Relaxed structures from a DFT study of the solute Ag on the (111) surface of Cu (Fm-3m); unreconstructed, with the B step (close-packed, with a triangular microfacet), on the vicinal (332) surface with terraces 11.7 Å wide, one Ag per 7.6 Å of step

They can include metastable forms, forms that only their symmetry keeps from distorting, and reference structures, such as a clean host or a free molecule. Many lattices were held, and may come from another functional.

A slab (1 Ag and 80 Cu atoms), relaxed in PBEsol with the first 39 atoms held:
81
Lattice="7.5721 0 0 0 11.8387 0 0 0 23.9" pbc="T T F"
Cu 1.262 7.534 5.503
Cu 3.786 7.534 5.503
Cu 6.31 7.534 5.503
Cu 0 9.686 5.884
Cu 2.524 9.686 5.884
Cu 5.048 9.686 5.884
Cu 1.262 0 6.264
Cu 3.786 0 6.264
Cu 6.31 0 6.264
Cu 0 2.152 6.645
Cu 2.524 2.152 6.645
Cu 5.048 2.152 6.645
Cu 1.262 4.305 7.025
Cu 3.786 4.305 7.025
Cu 6.31 4.305 7.025
Cu 0 6.457 7.406
Cu 2.524 6.457 7.406
Cu 5.048 6.457 7.406
Cu 1.262 8.61 7.786
Cu 3.786 8.61 7.786
Cu 6.31 8.61 7.786
Cu 0 10.762 8.167
Cu 2.524 10.762 8.167
Cu 5.048 10.762 8.167
Cu 1.262 1.076 8.547
Cu 3.786 1.076 8.547
Cu 6.31 1.076 8.547
Cu 0 3.229 8.928
Cu 2.524 3.229 8.928
Cu 5.048 3.229 8.928
Cu 1.262 5.381 9.308
Cu 3.786 5.381 9.308
Cu 6.31 5.381 9.308
Cu 0 7.534 9.689
Cu 2.524 7.534 9.689
Cu 5.048 7.534 9.689
Cu 1.262 9.686 10.069
Cu 3.786 9.686 10.069
Cu 6.31 9.686 10.069
Cu 0 11.833 10.44
Cu 2.521 11.835 10.435
Cu 5.051 11.835 10.435
Cu 1.261 2.153 10.803
Cu 3.786 2.153 10.801
Cu 6.311 2.153 10.803
Cu 0 4.31 11.181
Cu 2.524 4.309 11.18
Cu 5.048 4.309 11.18
Cu 1.263 6.447 11.575
Cu 6.309 6.447 11.575
Cu 3.786 6.452 11.579
Cu 0 8.589 11.973
Cu 2.522 8.594 11.964
Cu 5.05 8.594 11.964
Cu 1.263 10.753 12.339
Cu 3.786 10.76 12.317
Cu 6.309 10.753 12.339
Cu 0 1.075 12.694
Cu 2.525 1.082 12.684
Cu 5.047 1.082 12.684
Cu 1.263 3.242 13.047
Cu 3.786 3.243 13.047
Cu 6.309 3.242 13.047
Cu 0 5.422 13.49
Cu 2.53 5.419 13.49
Cu 5.042 5.419 13.49
Cu 1.29 7.505 13.873
Cu 3.786 7.543 13.878
Cu 6.282 7.505 13.873
Cu 2.565 9.701 14.225
Cu 5.007 9.701 14.225
Ag 0 9.658 14.479
Cu 3.786 0.018 14.578
Cu 1.29 0.053 14.593
Cu 6.282 0.053 14.593
Cu 0 2.15 14.946
Cu 2.529 2.153 14.944
Cu 5.043 2.153 14.944
Cu 1.263 4.257 15.247
Cu 6.309 4.257 15.247
Cu 3.786 4.259 15.253

A slab (1 Ag and 80 Cu atoms), relaxed in PBEsol with the first 39 atoms held:
81
Lattice="7.5721 0 0 0 11.8387 0 0 0 23.9" pbc="T T F"
Cu 1.262 7.534 5.503
Cu 3.786 7.534 5.503
Cu 6.31 7.534 5.503
Cu 0 9.686 5.884
Cu 2.524 9.686 5.884
Cu 5.048 9.686 5.884
Cu 1.262 0 6.264
Cu 3.786 0 6.264
Cu 6.31 0 6.264
Cu 0 2.152 6.645
Cu 2.524 2.152 6.645
Cu 5.048 2.152 6.645
Cu 1.262 4.305 7.025
Cu 3.786 4.305 7.025
Cu 6.31 4.305 7.025
Cu 0 6.457 7.406
Cu 2.524 6.457 7.406
Cu 5.048 6.457 7.406
Cu 1.262 8.61 7.786
Cu 3.786 8.61 7.786
Cu 6.31 8.61 7.786
Cu 0 10.762 8.167
Cu 2.524 10.762 8.167
Cu 5.048 10.762 8.167
Cu 1.262 1.076 8.547
Cu 3.786 1.076 8.547
Cu 6.31 1.076 8.547
Cu 0 3.229 8.928
Cu 2.524 3.229 8.928
Cu 5.048 3.229 8.928
Cu 1.262 5.381 9.308
Cu 3.786 5.381 9.308
Cu 6.31 5.381 9.308
Cu 0 7.534 9.689
Cu 2.524 7.534 9.689
Cu 5.048 7.534 9.689
Cu 1.262 9.686 10.069
Cu 3.786 9.686 10.069
Cu 6.31 9.686 10.069
Cu 0 0 10.431
Cu 2.523 0.001 10.43
Cu 5.049 0.001 10.43
Cu 1.264 2.157 10.807
Cu 3.786 2.16 10.805
Cu 6.308 2.157 10.807
Cu 0 4.307 11.185
Cu 2.522 4.319 11.199
Cu 5.05 4.319 11.199
Cu 1.278 6.467 11.575
Cu 3.786 6.455 11.595
Cu 6.294 6.467 11.575
Cu 0 8.6 11.96
Cu 2.529 8.61 11.953
Cu 5.043 8.61 11.953
Cu 1.262 10.756 12.321
Cu 3.786 10.762 12.316
Cu 6.31 10.756 12.321
Cu 0 1.071 12.689
Cu 2.526 1.069 12.687
Cu 5.046 1.069 12.687
Cu 1.278 3.219 13.072
Cu 3.786 3.239 13.062
Cu 6.294 3.219 13.072
Cu 2.563 5.448 13.549
Cu 5.009 5.448 13.549
Ag 0 5.479 13.641
Cu 3.786 7.601 13.881
Cu 1.298 7.656 13.884
Cu 6.274 7.656 13.884
Cu 0 9.733 14.228
Cu 2.532 9.737 14.226
Cu 5.04 9.737 14.226
Cu 1.262 11.835 14.582
Cu 3.786 11.831 14.584
Cu 6.31 11.835 14.582
Cu 0 2.097 14.955
Cu 2.534 2.083 14.956
Cu 5.038 2.083 14.956
Cu 1.31 4.137 15.345
Cu 6.263 4.137 15.345
Cu 3.786 4.188 15.281

A slab (1 Ag and 80 Cu atoms), relaxed in PBEsol with the first 39 atoms held:
81
Lattice="7.5721 0 0 0 11.8387 0 0 0 23.9" pbc="T T F"
Cu 1.262 7.534 5.503
Cu 3.786 7.534 5.503
Cu 6.31 7.534 5.503
Cu 0 9.686 5.884
Cu 2.524 9.686 5.884
Cu 5.048 9.686 5.884
Cu 1.262 0 6.264
Cu 3.786 0 6.264
Cu 6.31 0 6.264
Cu 0 2.152 6.645
Cu 2.524 2.152 6.645
Cu 5.048 2.152 6.645
Cu 1.262 4.305 7.025
Cu 3.786 4.305 7.025
Cu 6.31 4.305 7.025
Cu 0 6.457 7.406
Cu 2.524 6.457 7.406
Cu 5.048 6.457 7.406
Cu 1.262 8.61 7.786
Cu 3.786 8.61 7.786
Cu 6.31 8.61 7.786
Cu 0 10.762 8.167
Cu 2.524 10.762 8.167
Cu 5.048 10.762 8.167
Cu 1.262 1.076 8.547
Cu 3.786 1.076 8.547
Cu 6.31 1.076 8.547
Cu 0 3.229 8.928
Cu 2.524 3.229 8.928
Cu 5.048 3.229 8.928
Cu 1.262 5.381 9.308
Cu 3.786 5.381 9.308
Cu 6.31 5.381 9.308
Cu 0 7.534 9.689
Cu 2.524 7.534 9.689
Cu 5.048 7.534 9.689
Cu 1.262 9.686 10.069
Cu 3.786 9.686 10.069
Cu 6.31 9.686 10.069
Cu 0.001 0.001 10.435
Cu 2.523 0.001 10.435
Cu 5.048 11.837 10.433
Cu 1.262 2.161 10.815
Cu 3.786 2.155 10.803
Cu 6.311 2.155 10.803
Cu 0.002 4.313 11.19
Cu 2.522 4.313 11.19
Cu 5.048 4.315 11.182
Cu 1.262 6.453 11.581
Cu 3.785 6.456 11.575
Cu 6.311 6.456 11.575
Cu 0.001 8.594 11.963
Cu 2.523 8.594 11.963
Cu 5.048 8.594 11.962
Cu 1.262 10.753 12.324
Cu 3.786 10.752 12.323
Cu 6.31 10.752 12.323
Cu 0.001 1.079 12.692
Cu 2.523 1.079 12.692
Cu 5.048 1.073 12.686
Cu 3.787 3.245 13.048
Cu 6.309 3.245 13.048
Cu 1.262 3.262 13.088
Cu 2.538 5.45 13.492
Cu 7.558 5.45 13.492
Cu 5.048 5.453 13.488
Cu 1.262 7.561 13.882
Cu 3.786 7.569 13.881
Cu 6.31 7.569 13.881
Cu 0.002 9.698 14.222
Cu 2.522 9.698 14.222
Cu 5.048 9.699 14.222
Cu 1.262 11.831 14.575
Cu 3.786 11.823 14.576
Cu 6.31 11.823 14.576
Cu 2.536 2.111 14.942
Cu 5.048 2.104 14.938
Cu 7.56 2.111 14.942
Cu 3.833 4.236 15.24
Cu 6.263 4.236 15.24
Ag 1.262 4.356 15.499

A slab (1 Ag and 81 Cu atoms), relaxed in PBEsol with the first 39 atoms held:
82
Lattice="7.5721 0 0 0 11.8387 0 0 0 23.9" pbc="T T F"
Cu 1.262 7.534 5.503
Cu 3.786 7.534 5.503
Cu 6.31 7.534 5.503
Cu 0 9.686 5.884
Cu 2.524 9.686 5.884
Cu 5.048 9.686 5.884
Cu 1.262 0 6.264
Cu 3.786 0 6.264
Cu 6.31 0 6.264
Cu 0 2.152 6.645
Cu 2.524 2.152 6.645
Cu 5.048 2.152 6.645
Cu 1.262 4.305 7.025
Cu 3.786 4.305 7.025
Cu 6.31 4.305 7.025
Cu 0 6.457 7.406
Cu 2.524 6.457 7.406
Cu 5.048 6.457 7.406
Cu 1.262 8.61 7.786
Cu 3.786 8.61 7.786
Cu 6.31 8.61 7.786
Cu 0 10.762 8.167
Cu 2.524 10.762 8.167
Cu 5.048 10.762 8.167
Cu 1.262 1.076 8.547
Cu 3.786 1.076 8.547
Cu 6.31 1.076 8.547
Cu 0 3.229 8.928
Cu 2.524 3.229 8.928
Cu 5.048 3.229 8.928
Cu 1.262 5.381 9.308
Cu 3.786 5.381 9.308
Cu 6.31 5.381 9.308
Cu 0 7.534 9.689
Cu 2.524 7.534 9.689
Cu 5.048 7.534 9.689
Cu 1.262 9.686 10.069
Cu 3.786 9.686 10.069
Cu 6.31 9.686 10.069
Cu 0 11.835 10.439
Cu 2.524 11.835 10.439
Cu 5.048 11.835 10.439
Cu 1.262 2.153 10.805
Cu 3.786 2.153 10.805
Cu 6.31 2.157 10.811
Cu 0 4.315 11.189
Cu 2.524 4.312 11.191
Cu 5.048 4.315 11.189
Cu 1.259 6.456 11.578
Cu 3.789 6.456 11.578
Cu 6.31 6.454 11.59
Cu 2.524 8.6 11.95
Cu 0 8.599 11.959
Cu 5.048 8.599 11.959
Cu 1.265 10.748 12.335
Cu 3.783 10.748 12.335
Cu 6.31 10.752 12.33
Cu 0 1.073 12.693
Cu 2.524 1.071 12.693
Cu 5.048 1.073 12.693
Cu 1.259 3.24 13.056
Cu 3.789 3.24 13.056
Cu 6.31 3.25 13.058
Cu 2.524 5.418 13.468
Cu 5.051 5.443 13.517
Cu 7.569 5.443 13.517
Cu 1.244 7.594 13.862
Cu 3.805 7.594 13.862
Cu 6.31 7.575 13.876
Cu 5.052 9.712 14.236
Cu 7.568 9.712 14.236
Cu 2.524 9.694 14.255
Cu 6.31 0.002 14.583
Cu 1.262 11.835 14.585
Cu 3.786 11.835 14.585
Cu 0.004 2.13 14.94
Cu 2.524 2.121 14.941
Cu 5.044 2.13 14.94
Cu 1.262 4.236 15.286
Cu 3.786 4.236 15.286
Cu 6.31 4.237 15.258
Ag 2.524 6.484 15.812

A slab (1 Ag and 81 Cu atoms), relaxed in PBEsol with the first 39 atoms held:
82
Lattice="7.5721 0 0 0 11.8387 0 0 0 23.9" pbc="T T F"
Cu 1.262 7.534 5.503
Cu 3.786 7.534 5.503
Cu 6.31 7.534 5.503
Cu 0 9.686 5.884
Cu 2.524 9.686 5.884
Cu 5.048 9.686 5.884
Cu 1.262 0 6.264
Cu 3.786 0 6.264
Cu 6.31 0 6.264
Cu 0 2.152 6.645
Cu 2.524 2.152 6.645
Cu 5.048 2.152 6.645
Cu 1.262 4.305 7.025
Cu 3.786 4.305 7.025
Cu 6.31 4.305 7.025
Cu 0 6.457 7.406
Cu 2.524 6.457 7.406
Cu 5.048 6.457 7.406
Cu 1.262 8.61 7.786
Cu 3.786 8.61 7.786
Cu 6.31 8.61 7.786
Cu 0 10.762 8.167
Cu 2.524 10.762 8.167
Cu 5.048 10.762 8.167
Cu 1.262 1.076 8.547
Cu 3.786 1.076 8.547
Cu 6.31 1.076 8.547
Cu 0 3.229 8.928
Cu 2.524 3.229 8.928
Cu 5.048 3.229 8.928
Cu 1.262 5.381 9.308
Cu 3.786 5.381 9.308
Cu 6.31 5.381 9.308
Cu 0 7.534 9.689
Cu 2.524 7.534 9.689
Cu 5.048 7.534 9.689
Cu 1.262 9.686 10.069
Cu 3.786 9.686 10.069
Cu 6.31 9.686 10.069
Cu 2.527 0.003 10.428
Cu 7.569 0.003 10.428
Cu 5.048 11.837 10.442
Cu 1.262 2.154 10.806
Cu 3.787 2.151 10.813
Cu 6.309 2.151 10.813
Cu 0.001 4.314 11.187
Cu 2.524 4.314 11.187
Cu 5.048 4.314 11.183
Cu 1.262 6.456 11.593
Cu 3.786 6.451 11.581
Cu 6.31 6.451 11.581
Cu 0.004 8.594 11.966
Cu 2.52 8.594 11.966
Cu 5.048 8.595 11.967
Cu 1.262 10.759 12.301
Cu 3.783 10.755 12.33
Cu 6.313 10.755 12.33
Cu 0 1.067 12.697
Cu 2.524 1.067 12.697
Cu 5.048 1.062 12.715
Cu 1.262 3.242 13.051
Cu 3.788 3.243 13.051
Cu 6.309 3.243 13.051
Cu 0.001 5.442 13.505
Cu 2.523 5.442 13.505
Cu 5.048 5.438 13.501
Cu 1.262 7.564 13.92
Cu 3.789 7.553 13.878
Cu 6.307 7.553 13.878
Cu 2.547 9.69 14.209
Cu 5.048 9.696 14.226
Cu 7.549 9.69 14.209
Cu 1.262 0.021 14.585
Cu 3.783 11.827 14.617
Cu 6.313 11.827 14.617
Cu 2.527 2.134 14.944
Cu 5.048 2.125 14.949
Cu 7.569 2.134 14.944
Cu 1.262 4.245 15.246
Cu 3.787 4.243 15.245
Cu 6.309 4.243 15.245
Ag 1.262 10.04 16.356

A slab (1 Ag and 81 Cu atoms), relaxed in PBEsol with the first 39 atoms held:
82
Lattice="7.5721 0 0 0 11.8387 0 0 0 23.9" pbc="T T F"
Cu 1.262 7.534 5.503
Cu 3.786 7.534 5.503
Cu 6.31 7.534 5.503
Cu 0 9.686 5.884
Cu 2.524 9.686 5.884
Cu 5.048 9.686 5.884
Cu 1.262 0 6.264
Cu 3.786 0 6.264
Cu 6.31 0 6.264
Cu 0 2.152 6.645
Cu 2.524 2.152 6.645
Cu 5.048 2.152 6.645
Cu 1.262 4.305 7.025
Cu 3.786 4.305 7.025
Cu 6.31 4.305 7.025
Cu 0 6.457 7.406
Cu 2.524 6.457 7.406
Cu 5.048 6.457 7.406
Cu 1.262 8.61 7.786
Cu 3.786 8.61 7.786
Cu 6.31 8.61 7.786
Cu 0 10.762 8.167
Cu 2.524 10.762 8.167
Cu 5.048 10.762 8.167
Cu 1.262 1.076 8.547
Cu 3.786 1.076 8.547
Cu 6.31 1.076 8.547
Cu 0 3.229 8.928
Cu 2.524 3.229 8.928
Cu 5.048 3.229 8.928
Cu 1.262 5.381 9.308
Cu 3.786 5.381 9.308
Cu 6.31 5.381 9.308
Cu 0 7.534 9.689
Cu 2.524 7.534 9.689
Cu 5.048 7.534 9.689
Cu 1.262 9.686 10.069
Cu 3.786 9.686 10.069
Cu 6.31 9.686 10.069
Cu 0 0.002 10.427
Cu 2.528 -0.001 10.436
Cu 5.044 -0.001 10.436
Cu 1.264 2.156 10.803
Cu 3.786 2.151 10.814
Cu 6.308 2.156 10.803
Cu 0 4.309 11.188
Cu 2.524 4.312 11.188
Cu 5.049 4.312 11.188
Cu 1.262 6.45 11.581
Cu 6.31 6.45 11.581
Cu 3.786 6.453 11.583
Cu 0 8.596 11.962
Cu 2.521 8.597 11.971
Cu 5.051 8.597 11.971
Cu 3.786 10.749 12.347
Cu 1.263 10.756 12.316
Cu 6.309 10.756 12.316
Cu 0 1.074 12.683
Cu 2.521 1.071 12.697
Cu 5.051 1.071 12.697
Cu 1.26 3.236 13.057
Cu 3.786 3.244 13.053
Cu 6.312 3.236 13.057
Cu 0 5.435 13.502
Cu 2.524 5.438 13.504
Cu 5.049 5.438 13.504
Cu 1.265 7.55 13.877
Cu 3.786 7.561 13.881
Cu 6.307 7.55 13.877
Cu 0 9.67 14.2
Cu 2.518 9.696 14.25
Cu 5.054 9.696 14.25
Cu 1.286 0.011 14.58
Cu 6.286 0.011 14.58
Cu 3.786 11.836 14.595
Cu 2.528 2.136 14.949
Cu 5.044 2.136 14.949
Cu 0 2.116 14.965
Cu 1.261 4.241 15.248
Cu 3.786 4.245 15.25
Cu 6.311 4.241 15.248
Ag 0 10.758 16.47
